Relaxed crystal structures

BaPt2Ga5 (Immm), relaxed in r2SCAN:
{"group": "Immm", "cell": {"a": 4.239, "b": 7.229, "c": 10.403}, "sites": [["Ba", "2a", 0, 0, 0], ["Pt", "4j", 0.5, 0, 0.2706], ["Ga", "2d", 0.5, 0, 0.5], ["Ga", "8l", 0, 0.1921, 0.344]]}

LuPtGa5 (P4/mmm), relaxed in r2SCAN:
{"group": "P4/mmm", "cell": {"a": 4.313, "c": 6.719}, "sites": [["Lu", "1a", 0, 0, 0], ["Pt", "1b", 0, 0, 0.5], ["Ga", "1c", 0.5, 0.5, 0], ["Ga", "4i", 0, 0.5, 0.2927]]}

CaPtGa5 (P4/mmm), relaxed in r2SCAN:
{"group": "P4/mmm", "cell": {"a": 4.367, "c": 6.801}, "sites": [["Ca", "1a", 0, 0, 0], ["Pt", "1b", 0, 0, 0.5], ["Ga", "1c", 0.5, 0.5, 0], ["Ga", "4i", 0, 0.5, 0.2976]]}

Ba3PtGa2 (C2/c), relaxed in r2SCAN:
{"group": "C2/c", "cell": {"a": 10.643, "b": 11.067, "c": 6.997, "beta": 104.19}, "sites": [["Ba", "4e", 0, 0.0877, 0.25], ["Ba", "8f", 0.1602, 0.392, 0.0609], ["Pt", "4e", 0, 0.7948, 0.25], ["Ga", "8f", 0.167, 0.289, 0.5832]]}

Nd4Pt3Ga16 (P4/mmm), relaxed in r2SCAN:
{"group": "P4/mmm", "cell": {"a": 6.242, "c": 11.208}, "sites": [["Nd", "4i", 0, 0.5, 0.1925], ["Pt", "1a", 0, 0, 0], ["Pt", "2e", 0, 0.5, 0.5], ["Ga", "2g", 0, 0, 0.233], ["Ga", "2h", 0.5, 0.5, 0.2011], ["Ga", "4j", 0.2919, 0.2919, 0], ["Ga", "8r", 0.2532, 0.2532, 0.3794]]}

Co3Pt2Ga8 (Cmmm), relaxed in r2SCAN:
{"group": "Cmmm", "cell": {"a": 8.04, "b": 11.873, "c": 4.055}, "sites": [["Co", "2a", 0, 0, 0], ["Co", "4h", 0.2406, 0, 0.5], ["Pt", "4i", 0, 0.2462, 0], ["Ga", "4j", 0, 0.1212, 0.5], ["Ga", "4j", 0, 0.3889, 0.5], ["Ga", "8p", 0.238, 0.386, 0]]}

Co3Pt2Ga8 (Cmmm), relaxed in PBEsol:
{"group": "Cmmm", "cell": {"a": 8.038, "b": 11.787, "c": 4.05}, "sites": [["Co", "2a", 0, 0, 0], ["Co", "4h", 0.2403, 0, 0.5], ["Pt", "4i", 0, 0.2463, 0], ["Ga", "4j", 0, 0.1216, 0.5], ["Ga", "4j", 0, 0.3884, 0.5], ["Ga", "8p", 0.2385, 0.3855, 0]]}

DyPtGa2 (Cmcm), relaxed in r2SCAN:
{"group": "Cmcm", "cell": {"a": 4.365, "b": 10.094, "c": 6.605}, "sites": [["Dy", "4c", 0, 0.0868, 0.25], ["Pt", "4c", 0, 0.7977, 0.25], ["Ga", "8f", 0, 0.3703, 0.0533]]}

Ba3PtGa2 (Pnma), relaxed in r2SCAN:
{"group": "Pnma", "cell": {"a": 13.131, "b": 4.607, "c": 13.758}, "sites": [["Ba", "4c", 0.3924, 0.25, 0.4431], ["Ba", "4c", 0.0783, 0.25, 0.3792], ["Ba", "4c", 0.1927, 0.25, 0.6997], ["Pt", "4c", 0.128, 0.25, 0.1403], ["Ga", "4c", 0.443, 0.25, 0.6841], ["Ga", "4c", 0.2782, 0.25, 0.021]]}
